Relaxed structures from a DFT study of these cases:
- Hf on Zn's site near the interface of amorphous Al2O3 on amorphous InGaZn4O7
- Hf on Zn's site with added H near the interface of amorphous Al2O3 on amorphous InGaZn4O7

They can include metastable forms and reference structures, such as a clean host or a free molecule. Learned potentials proposed many of the starting structures, and made any amorphous part.

A periodic cell (Al52Ga11HHfIn11O155Zn43, charge +2, net moment 1 μB), relaxed in r2SCAN:
274
Lattice="11 0 0 0 11 0 0 0 25.5228" pbc="T T T"
O 2.191 0.319 0.028
Al 3.629 1.356 0.035
Zn 3.576 4.382 0.039
Zn 0.558 1.32 0.191
O 5.524 3.891 0.16
O 8.569 7.761 0.197
Al 10.69 4.58 0.345
Zn 2.304 6.933 0.314
Zn 10.535 7.902 0.4
Zn 5.102 8.656 0.389
Ga 6.657 0.511 0.508
In 7.564 5.834 0.639
O 7.016 9.74 0.601
O 3.216 8.829 0.784
Zn 8.622 2.337 1.39
O 3.002 5.596 1.442
O 6.034 7.213 1.447
O 3.96 1.903 1.691
O 10.421 1.579 1.834
O 7.764 4.019 2.042
O 6.885 1.387 2.114
O 10.847 4.487 2.143
O 0.867 7.62 2.081
In 7.75 8.472 2.146
In 5.712 3.215 2.247
Zn 4.466 6.537 2.362
Zn 1.354 5.723 2.551
O 8.738 6.643 2.621
Zn 2.348 8.905 2.59
Zn 10.653 10.922 2.785
Ga 3.048 0.981 3.009
O 9.524 9.376 3.046
O 1.654 10.708 3.015
Zn 0.339 2.798 3.162
O 4.89 4.901 3.31
Zn 10.475 7.672 3.471
In 8.954 4.822 3.613
O 3.795 7.927 3.603
O 6.96 9.6 3.701
O 4.391 0.005 3.805
Zn 6.32 0.646 3.834
O 2.163 2.44 3.815
O 5.486 2.529 4.362
O 1.938 5.489 4.439
Zn 5.226 9.018 4.391
In 3.442 3.877 4.621
O 10.21 3.413 4.712
Ga 8.647 10.03 4.685
O 10.284 0.195 4.82
Zn 5.772 5.778 4.802
O 0.973 8.446 4.809
Zn 1.096 10.412 5.023
O 9.957 6.407 5.09
Zn 2.63 7.308 5.051
O 7.588 5.016 5.261
O 7.66 0.483 5.372
O 6.404 7.398 5.566
Zn 4.248 0.564 5.666
In 0.379 4.863 5.752
Zn 9.43 1.607 5.929
Ga 8.171 6.853 5.896
O 8.897 8.74 6.043
In 6.445 3.256 6.143
O 4.648 4.704 6.065
O 2.401 0.246 6.186
O 4.997 9.763 6.187
In 10.848 8.022 6.527
O 1.804 3.608 6.677
O 3.261 7.702 6.833
Zn 6.558 10.851 6.858
O 5.348 1.501 7.005
Zn 1.498 1.681 7.003
Zn 5.298 8.106 7.149
O 8.211 2.536 7.151
Zn 2.846 9.616 7.376
O 0.556 6.21 7.451
O 10.696 1.489 7.617
O 0.85 9.367 7.68
O 8.684 6.788 7.753
Zn 4.643 5.126 7.946
O 6.21 4.031 8.184
Zn 2.313 6.84 8.246
O 6.699 9.748 8.421
Ga 1.955 3.861 8.529
O 5.626 6.766 8.508
Zn 4.207 1.23 8.55
Zn 9.7 2.901 8.557
Zn 0.067 10.844 8.61
Zn 7.288 5.577 8.713
Zn 6.978 2.343 8.754
In 8.326 8.616 8.76
O 2.538 2.148 8.897
Zn 10.243 5.742 8.91
O 3.858 10.335 8.903
O 3.106 5.146 9.127
O 0.364 4.053 9.42
O 8.764 4.532 9.435
O 9.504 10.093 9.672
O 5.664 1.433 9.905
O 2.461 7.705 9.918
O 8.56 2.051 10.047
Zn 5.686 10.303 10.075
O 1.191 0.011 10.233
Zn 5.423 7.322 10.308
O 7.607 7.263 10.32
O 10.497 7.039 10.432
In 2.867 9.656 10.649
Ga 8.572 0.367 10.773
In 2.155 1.736 10.988
Ga 8.383 3.638 11.129
Ga 1.203 7.258 11.131
Zn 3.487 5.099 11.202
O 4.788 8.876 11.239
Ga 5.392 2.457 11.396
O 6.575 3.904 11.376
Zn 0.377 4.411 11.385
Zn 10.876 10.089 11.381
O 7.106 10.551 11.403
O 3.702 3.195 11.511
O 3.493 0.332 11.816
Hf 8.925 7 11.751
O 9.546 4.976 11.912
O 4.954 6.185 11.889
H 7.075 8.257 12.007
O 1.196 8.853 12.034
O 0.692 2.677 12.144
O 1.72 5.726 12.064
O 9.766 0.411 12.158
O 9.421 8.669 12.694
Zn 6.342 5.259 12.82
O 8.457 2.639 12.865
Zn 4.71 7.866 12.975
Zn 7.622 9.622 12.998
O 5.617 1.642 13.148
Ga 10.185 1.961 13.131
Al 4.113 0.512 13.432
O 8.005 6.288 13.575
Zn 0.096 8.624 13.707
Zn 9.616 5.197 13.924
O 2.976 7.513 13.851
Al 1.978 6.033 14.021
Ga 7.114 2.416 14.112
Zn 4.31 3.218 14.116
O 0.15 6.669 14.138
Zn 1.578 2.658 14.166
O 2.736 4.398 14.218
O 6.288 8.29 14.175
O 3.187 1.622 14.327
O 4.235 9.957 14.337
O 0.24 1.177 14.356
O 10.505 3.648 14.411
O 6.211 4.083 14.357
O 7.203 10.616 14.605
O 1.275 9.616 14.867
Al 7.556 7.336 15.034
Al 2.88 8.88 14.959
Al 5.779 9.759 15.307
Al 0.38 10.989 15.567
O 7.814 1.88 15.739
O 9.104 7.787 15.816
O 1.716 5.96 15.9
O 9.72 10.388 15.926
Al 8.147 0.173 15.964
O 4.327 5.692 16.008
Al 0.097 6.722 15.998
Al 10.759 3.74 16.136
Al 2.921 4.457 16.14
Al 5.881 4.754 16.096
O 4.606 3.236 16.162
O 6.83 6.342 16.247
O 1.492 3.229 16.255
O 10.047 5.383 16.519
O 5.331 0.126 16.573
O 3.212 8.364 16.596
O 6.48 8.893 16.711
O 7.383 4.119 17.003
Al 9.743 8.954 16.978
O 0.873 0.538 17.077
Al 4.836 1.766 17.116
O 0.339 8.168 17.057
O 9.843 2.832 17.26
Al 1.619 1.983 17.548
Al 7.954 2.486 17.547
Al 3.568 6.485 17.453
Al 8.534 5.335 17.551
O 7.762 0.064 17.717
Al 6.451 7.457 17.834
Al 1.929 8.623 17.836
O 3.287 1.514 17.938
O 3.044 4.738 17.917
Al 6.121 10.255 18.011
O 6.161 2.307 18.211
O 5.07 6.516 18.451
O 7.816 6.599 18.571
O 2.449 7.183 18.638
O 9.47 9.426 18.666
O 2.23 10.024 18.822
O 1.097 2.941 18.928
O 8.774 1.912 19.139
Al 10.199 3.064 19.123
O 9.198 4.579 19.093
O 5.974 8.808 19.074
O 5.106 0.124 19.34
Al 8.962 0.15 19.263
Al 3.345 0.322 19.253
Al 2.511 4.184 19.485
Al 5.756 3.088 19.726
O 3.952 3.113 20.093
O 6.482 4.68 20.063
O 1.143 5.293 20.075
Al 5.214 5.912 20.113
O 0.734 8.405 20.124
Al 10.005 8.498 20.065
Al 8.211 5.614 20.166
O 10.681 0.251 20.256
Al 2.029 6.956 20.343
Al 1.191 10.136 20.414
O 9.353 6.987 20.482
O 3.579 5.582 20.644
Al 5.039 8.64 20.581
O 7.755 10.788 20.555
O 2.454 0.415 20.783
Al 6.113 0.345 20.893
O 10.54 3.028 20.956
O 3.307 8.342 20.981
O 5.907 2.07 21.158
O 5.864 7.159 21.2
Al 0.58 4.361 21.43
Al 10.75 1.423 21.675
O 9.532 9.185 21.65
O 5.3 9.976 21.674
Al 4.252 2.638 21.846
O 8.38 5.545 22.038
O 2.198 3.758 22.053
O 1.833 6.642 22.148
Al 9.033 7.295 22.204
Al 8.407 10.474 22.231
O 0.962 10.059 22.352
O 9.237 1.119 22.518
Al 3.293 5.341 22.517
Al 2.358 0.315 22.576
O 3.966 1.148 22.772
O 4.721 4.092 22.81
Al 2.97 8.08 22.753
O 1.072 1.606 22.945
O 6.838 0.323 22.989
O 10.801 4.808 22.976
O 7.639 7.939 23.021
Al 5.976 7.229 23.094
O 4.211 6.843 23.171
Al 8.969 4.571 23.343
O 10.435 7.495 23.3
O 7.561 3.379 23.399
Al 10.623 9.317 23.373
Al 5.072 10.567 23.396
Al 7.905 1.659 23.543
O 3.26 9.853 23.503
Al 0.818 6.355 23.66
Al 1.645 3.26 23.776
O 8.969 9.95 23.903
Al 6.048 4.218 23.991
O 2.29 5.098 24.1
O 5.767 8.876 24.112
O 6.532 5.885 24.216
O 1.931 7.877 24.229
Al 7.709 8.894 24.568
O 3.028 2.736 24.748
Al 2.127 9.576 25.022
O 5.058 0.416 25.093
O 0.402 3.155 25.117
O 9.081 4.737 25.128
O 0.302 9.562 25.091
O 8.031 1.477 25.271
O 0.36 6.143 25.438

A periodic cell (Al52Ga11HHfIn11O155Zn43, charge +3), relaxed in r2SCAN:
274
Lattice="11 0 0 0 11 0 0 0 25.5228" pbc="T T T"
Al 3.625 1.341 0.043
O 2.193 0.301 0.052
Zn 3.585 4.348 0.056
Zn 0.552 1.304 0.171
O 5.523 3.873 0.158
Zn 2.409 6.846 0.172
O 8.573 7.767 0.225
Al 10.682 4.582 0.334
Zn 10.553 7.9 0.403
Zn 5.105 8.671 0.387
Ga 6.661 0.513 0.5
In 7.557 5.853 0.627
O 7.012 9.741 0.619
O 3.214 8.791 0.764
Zn 8.628 2.341 1.375
O 3.004 5.596 1.44
O 6.033 7.227 1.465
O 3.959 1.896 1.702
O 10.423 1.577 1.834
O 7.758 4.027 2.025
O 6.89 1.391 2.11
O 10.829 4.489 2.141
O 0.816 7.639 2.103
In 5.717 3.212 2.234
In 7.733 8.489 2.175
Zn 4.454 6.556 2.357
Zn 1.331 5.758 2.496
Zn 2.321 8.888 2.539
O 8.713 6.659 2.674
Zn 10.63 10.922 2.783
Ga 3.042 0.974 3.012
O 1.653 10.701 3.007
Zn 0.342 2.802 3.148
O 9.494 9.388 3.1
O 4.88 4.9 3.29
Zn 10.436 7.674 3.474
In 8.945 4.808 3.588
O 3.783 7.949 3.603
O 4.394 0.018 3.838
Zn 6.335 0.676 3.836
O 2.158 2.429 3.84
O 6.957 9.631 3.756
O 5.508 2.543 4.368
O 1.907 5.488 4.412
Zn 5.187 9.078 4.373
In 3.434 3.898 4.593
O 10.194 3.414 4.711
Ga 8.644 10.06 4.738
O 10.285 0.205 4.824
Zn 5.787 5.755 4.76
O 0.948 8.456 4.821
Zn 2.59 7.304 5.011
Zn 1.101 10.418 4.983
O 9.925 6.447 5.129
O 7.589 4.98 5.264
O 7.676 0.558 5.398
O 6.424 7.37 5.535
Zn 4.249 0.57 5.69
In 0.355 4.88 5.737
Zn 9.431 1.65 5.911
Ga 8.166 6.812 5.905
O 4.633 4.722 6.057
O 2.402 0.205 6.185
In 6.444 3.27 6.152
O 8.871 8.802 6.178
O 5.035 9.745 6.243
In 10.85 8.034 6.534
O 1.745 3.608 6.681
O 3.227 7.667 6.805
Zn 1.519 1.684 6.937
Zn 6.548 10.912 6.86
O 5.311 1.55 7.021
Zn 5.211 7.974 7.019
O 8.274 2.622 7.246
Zn 2.885 9.601 7.372
O 0.503 6.195 7.463
O 10.733 1.368 7.557
O 8.604 6.769 7.773
O 0.924 9.244 7.774
Zn 4.559 5.115 7.947
O 6.171 4.038 8.188
Zn 2.235 6.889 8.259
Ga 1.832 3.87 8.528
O 5.577 6.797 8.508
Zn 4.165 1.313 8.57
Zn 9.808 2.736 8.554
In 8.3 8.716 8.601
O 6.902 10.17 8.562
Zn 0.175 10.787 8.604
Zn 7.164 5.611 8.691
Zn 6.958 2.367 8.782
O 2.464 2.176 8.922
Zn 10.131 5.765 8.903
O 3.81 10.404 8.905
O 3.009 5.137 9.113
O 0.152 4.028 9.347
O 9.557 10.122 9.627
O 2.528 7.689 9.944
O 5.671 1.446 9.951
O 8.477 5.165 9.976
Zn 5.572 10.385 10.021
O 8.594 2.172 10.074
O 1.161 0.006 10.296
Zn 5.473 7.41 10.314
O 10.562 7.006 10.427
O 7.559 7.814 10.452
Ga 8.608 0.396 10.627
In 2.847 9.657 10.67
In 2.151 1.724 11.026
Ga 1.25 7.238 11.144
H 7.361 9.405 11.07
Zn 3.518 5.125 11.181
O 4.806 8.963 11.221
Ga 8.345 3.705 11.262
Zn 0.407 4.394 11.4
Zn 10.826 10.016 11.375
O 7.237 10.346 11.381
Ga 5.344 2.45 11.455
O 3.669 3.211 11.506
O 6.521 3.869 11.458
Hf 8.894 6.863 11.579
O 3.53 0.348 11.8
O 4.978 6.232 11.848
O 9.656 4.894 12.041
O 1.212 8.841 12.032
O 0.618 2.627 12.093
O 1.752 5.697 12.056
O 9.615 0.323 12.2
O 9.455 8.55 12.6
O 8.414 2.58 12.887
Zn 6.302 5.282 12.85
Zn 4.764 7.922 12.966
O 5.621 1.593 13.17
Ga 10.153 1.966 13.152
Zn 8.241 9.973 13.155
Al 4.109 0.494 13.441
O 8.003 6.284 13.481
Zn 0.11 8.531 13.692
O 3.013 7.505 13.838
Zn 9.675 5.247 13.981
Zn 4.297 3.202 14.142
Al 2.038 6.023 14.053
O 6.305 8.298 14.135
Ga 7.087 2.41 14.16
Zn 1.543 2.639 14.202
O 2.723 4.372 14.236
O 0.222 6.62 14.19
O 0.243 1.099 14.281
O 3.158 1.618 14.289
O 4.241 9.947 14.333
O 10.478 3.593 14.435
O 6.191 4.074 14.367
O 7.259 10.647 14.61
O 1.265 9.568 14.853
Al 7.56 7.336 14.954
Al 2.891 8.867 14.958
Al 5.829 9.726 15.243
Al 0.38 10.955 15.542
O 9.102 7.806 15.745
O 7.804 1.894 15.778
O 9.709 10.393 15.925
Al 8.14 0.194 16.025
O 4.341 5.673 16.003
O 1.799 5.973 15.957
Al 0.175 6.695 16.043
Al 5.895 4.767 16.1
O 4.591 3.214 16.165
Al 10.747 3.712 16.155
Al 2.952 4.418 16.166
O 6.86 6.346 16.203
O 1.485 3.221 16.264
O 5.362 0.136 16.539
O 10.067 5.38 16.508
O 3.207 8.365 16.599
O 6.493 8.906 16.696
O 0.886 0.534 17.032
O 7.381 4.131 17.012
Al 9.727 8.935 16.958
Al 4.842 1.751 17.126
O 0.331 8.159 17.066
O 9.833 2.819 17.282
Al 3.545 6.478 17.429
Al 8.537 5.349 17.539
Al 1.617 1.967 17.555
Al 7.942 2.506 17.583
O 7.752 0.067 17.754
Al 6.447 7.46 17.804
Al 1.927 8.625 17.844
O 3.286 1.504 17.939
O 3.064 4.716 17.932
Al 6.108 10.245 17.99
O 6.154 2.319 18.222
O 5.066 6.513 18.421
O 7.815 6.611 18.552
O 2.44 7.174 18.632
O 9.469 9.423 18.652
O 2.216 10.031 18.822
O 1.091 2.925 18.933
Al 10.194 3.064 19.139
O 9.195 4.584 19.085
O 5.956 8.803 19.056
O 8.765 1.916 19.166
O 5.102 0.124 19.324
Al 8.956 0.148 19.274
Al 3.34 0.32 19.258
Al 2.511 4.172 19.493
Al 5.745 3.095 19.736
O 3.942 3.102 20.11
O 6.474 4.688 20.057
O 1.14 5.281 20.071
Al 5.206 5.924 20.091
O 0.728 8.401 20.122
Al 9.998 8.5 20.057
Al 8.201 5.618 20.157
O 10.677 0.249 20.259
Al 2.022 6.947 20.336
Al 1.186 10.132 20.418
O 9.34 6.99 20.475
O 3.578 5.58 20.643
Al 5.033 8.645 20.571
O 7.751 10.779 20.563
O 2.453 0.411 20.789
Al 6.109 0.342 20.874
O 10.538 3.031 20.969
O 3.298 8.342 20.97
O 5.907 2.066 21.161
O 5.854 7.164 21.195
Al 0.577 4.365 21.436
Al 10.746 1.421 21.679
O 9.526 9.182 21.651
O 5.292 9.981 21.667
Al 4.258 2.629 21.856
O 8.372 5.546 22.032
O 2.187 3.767 22.073
O 1.824 6.631 22.143
Al 9.022 7.298 22.197
Al 8.399 10.47 22.237
O 0.96 10.053 22.353
O 9.233 1.114 22.521
Al 3.292 5.343 22.515
Al 2.357 0.31 22.578
Al 2.958 8.089 22.736
O 3.962 1.146 22.786
O 4.715 4.089 22.817
O 6.834 0.321 23.002
O 1.068 1.598 22.955
O 10.796 4.815 22.982
O 7.635 7.931 23.032
Al 5.967 7.235 23.091
O 4.198 6.855 23.175
Al 8.963 4.574 23.337
O 10.418 7.495 23.303
O 7.558 3.381 23.4
Al 10.615 9.316 23.372
Al 5.073 10.57 23.392
Al 7.9 1.661 23.538
O 3.258 9.852 23.503
Al 0.793 6.359 23.647
Al 1.64 3.252 23.781
O 8.964 9.946 23.909
Al 6.046 4.218 23.989
O 2.305 5.112 24.119
O 5.771 8.882 24.114
O 6.511 5.889 24.224
O 1.907 7.887 24.204
Al 7.71 8.889 24.577
O 3.012 2.722 24.763
Al 2.121 9.566 25.018
O 5.056 0.408 25.103
O 0.392 3.15 25.119
O 9.074 4.751 25.124
O 0.296 9.569 25.093
O 8.034 1.478 25.268
O 0.373 6.141 25.441

A periodic cell (Al52Ga11HHfIn11O155Zn43, charge +3), relaxed in r2SCAN:
274
Lattice="11 0 0 0 11 0 0 0 25.5228" pbc="T T T"
Al 3.623 1.34 0.046
Zn 3.587 4.359 0.044
O 2.188 0.303 0.054
Zn 0.55 1.305 0.183
O 5.526 3.877 0.152
Zn 2.38 6.868 0.208
O 8.572 7.76 0.217
Al 10.682 4.579 0.332
Zn 10.55 7.899 0.397
Zn 5.106 8.664 0.385
Ga 6.658 0.507 0.5
In 7.552 5.839 0.62
O 7.012 9.736 0.613
O 3.216 8.8 0.769
Zn 8.628 2.329 1.384
O 3.006 5.595 1.437
O 6.037 7.215 1.456
O 3.968 1.879 1.706
O 10.424 1.57 1.845
O 7.762 4.019 2.029
O 6.889 1.38 2.114
O 10.836 4.484 2.138
O 0.836 7.631 2.095
In 5.716 3.203 2.229
In 7.746 8.475 2.162
Zn 4.46 6.547 2.355
Zn 1.34 5.745 2.506
Zn 2.335 8.889 2.554
O 8.735 6.653 2.669
Zn 10.644 10.921 2.807
Ga 3.055 0.966 3.027
O 1.661 10.697 3.024
Zn 0.353 2.799 3.15
O 9.509 9.382 3.098
O 4.885 4.89 3.28
Zn 10.453 7.666 3.469
In 8.961 4.803 3.588
O 3.797 7.938 3.606
O 6.963 9.599 3.736
Zn 6.331 0.65 3.834
O 2.166 2.426 3.833
O 4.396 10.992 3.851
O 5.482 2.528 4.361
O 1.922 5.483 4.414
Zn 5.214 9.046 4.39
In 3.443 3.884 4.601
O 10.216 3.417 4.71
Zn 5.807 5.742 4.739
Ga 8.643 10.032 4.729
O 0.965 8.449 4.818
O 10.293 0.185 4.856
Zn 2.602 7.295 5.011
Zn 1.115 10.412 5.009
O 9.943 6.439 5.133
O 7.604 4.979 5.26
O 7.667 0.51 5.378
O 6.429 7.357 5.527
Zn 4.263 0.531 5.706
In 0.377 4.869 5.743
Zn 9.433 1.621 5.931
Ga 8.178 6.806 5.9
O 4.651 4.732 6.043
In 6.439 3.246 6.128
O 2.408 0.23 6.204
O 8.864 8.773 6.17
O 5.084 9.723 6.264
In 10.855 8.037 6.529
O 1.796 3.613 6.676
O 3.241 7.678 6.807
Zn 6.589 10.883 6.885
O 5.338 1.506 7.023
Zn 1.49 1.69 6.969
Zn 5.225 7.942 7.021
O 8.211 2.555 7.165
Zn 2.856 9.599 7.38
O 0.532 6.21 7.454
O 10.699 1.48 7.624
O 0.888 9.323 7.722
O 8.618 6.747 7.784
Zn 4.612 5.117 7.933
O 6.146 3.978 8.18
Zn 2.273 6.848 8.242
Ga 1.926 3.865 8.527
O 5.681 6.773 8.506
Zn 4.181 1.283 8.555
Zn 9.689 2.897 8.561
Zn 7.256 5.489 8.635
In 8.29 8.643 8.628
O 6.994 10.208 8.635
Zn 0.123 10.84 8.591
Zn 6.944 2.29 8.733
O 2.515 2.162 8.915
Zn 10.215 5.731 8.903
O 3.829 10.37 8.896
O 3.085 5.155 9.111
O 0.32 4.048 9.399
O 8.713 4.539 9.468
O 9.589 10.004 9.652
O 2.484 7.706 9.911
O 5.651 1.422 9.963
O 8.521 2.013 10.04
Zn 5.561 10.372 10.026
O 1.17 0.034 10.262
Zn 5.456 7.347 10.308
O 10.51 7.001 10.43
O 7.586 7.641 10.489
Ga 8.553 0.27 10.553
In 2.845 9.66 10.655
In 2.15 1.75 11.011
Ga 8.347 3.62 11.144
Ga 1.218 7.246 11.112
Zn 3.493 5.13 11.194
O 4.803 8.923 11.197
H 7.27 9.335 11.166
Ga 5.362 2.489 11.425
O 6.547 3.922 11.378
Zn 0.353 4.415 11.376
Zn 10.864 10.092 11.373
O 7.206 10.281 11.429
O 3.675 3.222 11.513
Hf 8.946 7.007 11.735
O 3.5 0.339 11.801
O 9.52 4.952 11.91
O 4.96 6.223 11.868
O 1.717 5.714 12.042
O 1.196 8.852 12.002
O 0.605 2.65 12.09
O 9.583 0.333 12.155
O 9.467 8.64 12.71
Zn 6.331 5.29 12.825
O 8.41 2.611 12.863
Zn 4.75 7.915 12.971
O 5.621 1.622 13.143
Ga 10.137 1.96 13.113
Zn 8.271 10.099 13.183
Al 4.105 0.51 13.428
O 7.999 6.308 13.535
Zn 0.181 8.572 13.697
O 2.973 7.521 13.825
Zn 9.603 5.185 13.919
Al 1.983 6.035 14.017
Ga 7.082 2.432 14.147
Zn 4.283 3.227 14.13
O 0.147 6.637 14.112
Zn 1.53 2.644 14.176
O 2.705 4.392 14.209
O 6.282 8.297 14.153
O 0.218 1.095 14.254
O 3.153 1.634 14.278
O 6.187 4.096 14.347
O 4.237 9.962 14.329
O 10.469 3.602 14.404
O 7.235 10.668 14.624
O 1.29 9.607 14.867
Al 7.542 7.363 14.999
Al 2.899 8.872 14.962
Al 5.817 9.734 15.249
Al 0.366 10.977 15.54
O 7.802 1.91 15.764
O 9.114 7.789 15.78
O 1.702 5.973 15.89
O 9.694 10.397 15.913
Al 8.129 0.211 16.032
O 4.308 5.694 15.992
Al 0.074 6.727 15.982
Al 10.73 3.735 16.134
Al 2.897 4.466 16.134
Al 5.866 4.773 16.095
O 1.467 3.231 16.237
O 4.596 3.232 16.152
O 6.834 6.354 16.223
O 5.352 0.136 16.544
O 10.021 5.38 16.481
O 3.211 8.354 16.599
O 6.517 8.913 16.693
O 0.855 0.563 17.031
O 7.359 4.138 17.006
O 0.326 8.171 17.044
Al 9.727 8.953 16.969
Al 4.836 1.765 17.114
O 9.825 2.832 17.265
Al 3.56 6.491 17.445
Al 1.611 1.988 17.538
Al 8.513 5.358 17.532
Al 7.937 2.522 17.578
O 7.747 0.08 17.756
Al 6.444 7.468 17.814
Al 1.915 8.62 17.834
O 3.277 1.512 17.921
O 3.029 4.74 17.904
Al 6.105 10.258 17.995
O 6.148 2.322 18.216
O 5.071 6.505 18.428
O 7.811 6.62 18.559
O 2.441 7.182 18.634
O 9.463 9.435 18.656
O 2.204 10.036 18.802
O 1.087 2.944 18.916
O 5.936 8.809 19.048
Al 10.192 3.076 19.126
O 9.187 4.59 19.073
Al 3.33 0.324 19.242
O 8.764 1.928 19.157
O 5.093 0.13 19.323
Al 8.953 0.162 19.278
Al 2.502 4.186 19.474
Al 5.739 3.1 19.731
O 3.934 3.117 20.09
O 6.474 4.689 20.06
O 1.138 5.288 20.072
Al 5.208 5.924 20.102
O 0.723 8.406 20.113
Al 9.993 8.505 20.058
Al 8.203 5.62 20.156
O 10.671 0.255 20.255
Al 2.019 6.954 20.338
Al 1.18 10.136 20.408
O 9.342 6.992 20.475
O 3.575 5.588 20.639
Al 5.023 8.65 20.571
O 7.743 10.789 20.56
O 2.447 0.413 20.776
Al 6.099 0.351 20.878
O 10.539 3.034 20.957
O 3.291 8.349 20.971
O 5.889 2.073 21.156
O 5.853 7.173 21.193
Al 0.582 4.362 21.434
O 9.521 9.187 21.648
Al 10.742 1.426 21.676
O 5.287 9.985 21.666
Al 4.233 2.64 21.844
O 8.376 5.545 22.029
O 2.196 3.759 22.067
O 1.823 6.635 22.143
Al 9.023 7.297 22.197
Al 8.394 10.475 22.234
O 0.957 10.054 22.345
O 9.23 1.119 22.518
Al 3.29 5.346 22.514
Al 2.352 0.311 22.569
Al 2.956 8.091 22.739
O 3.953 1.152 22.776
O 4.711 4.093 22.809
O 1.066 1.601 22.947
O 6.829 0.326 22.996
O 10.799 4.81 22.979
O 7.635 7.931 23.029
Al 5.966 7.238 23.089
O 4.198 6.856 23.169
Al 8.964 4.571 23.333
O 10.421 7.497 23.299
O 7.558 3.381 23.395
Al 10.613 9.319 23.368
Al 5.067 10.573 23.391
Al 7.899 1.661 23.54
O 3.253 9.856 23.502
Al 0.797 6.357 23.648
Al 1.641 3.251 23.782
O 8.96 9.948 23.905
Al 6.043 4.216 23.979
O 2.299 5.107 24.111
O 5.767 8.882 24.11
O 6.511 5.887 24.214
O 1.911 7.885 24.21
Al 7.709 8.888 24.573
O 3.013 2.724 24.768
Al 2.12 9.569 25.02
O 5.054 0.41 25.098
O 0.39 3.146 25.118
O 9.074 4.747 25.119
O 0.295 9.568 25.088
O 8.03 1.478 25.27
O 0.368 6.14 25.438
